Relaxed structures from a DFT study of gaseous GeMe2I; name: iododimethylgermanium

They can include metastable forms and fragments. An ion may have rearranged or come apart. Learned potentials proposed many of the starting structures.

The neutral form of GeMe2I (2 C, 1 Ge, 6 H and 1 I atoms, doublet), relaxed in ωB97X-D3(BJ):
10
pbc="F F F"
Ge 0.109 -0.702 0.57
C 0.997 -0.586 -1.174
H 0.302 -0.87 -1.967
H 1.322 0.446 -1.333
H 1.867 -1.241 -1.203
C -1.389 0.559 0.687
H -1.014 1.566 0.487
H -1.831 0.534 1.682
H -2.149 0.305 -0.054
I 1.786 -0.011 2.304

The cation of GeMe2I (2 C, 1 Ge, 6 H and 1 I atoms, charge +1, singlet), relaxed in ωB97X-D3(BJ):
10
pbc="F F F"
Ge 0.326 -0.057 0.457
C 1.054 -0.606 -1.224
H 0.254 -0.855 -1.921
H 1.637 0.231 -1.623
H 1.725 -1.453 -1.076
C -1.448 0.609 0.716
H -1.391 1.703 0.744
H -1.836 0.26 1.674
H -2.093 0.301 -0.106
I 1.772 -0.133 2.36

The anion of GeMe2I (2 C, 1 Ge, 6 H and 1 I atoms, charge -1, singlet), relaxed in ωB97X-D3(BJ):
10
pbc="F F F"
Ge 0.094 -0.143 1.233
C 1.494 0.257 -0.175
H 1.582 1.348 -0.269
H 2.471 -0.139 0.118
H 1.223 -0.159 -1.149
C -1.488 0.329 0.061
H -1.39 -0.093 -0.944
H -2.423 -0.027 0.502
H -1.542 1.423 -0.019
I -0.021 -2.796 0.644
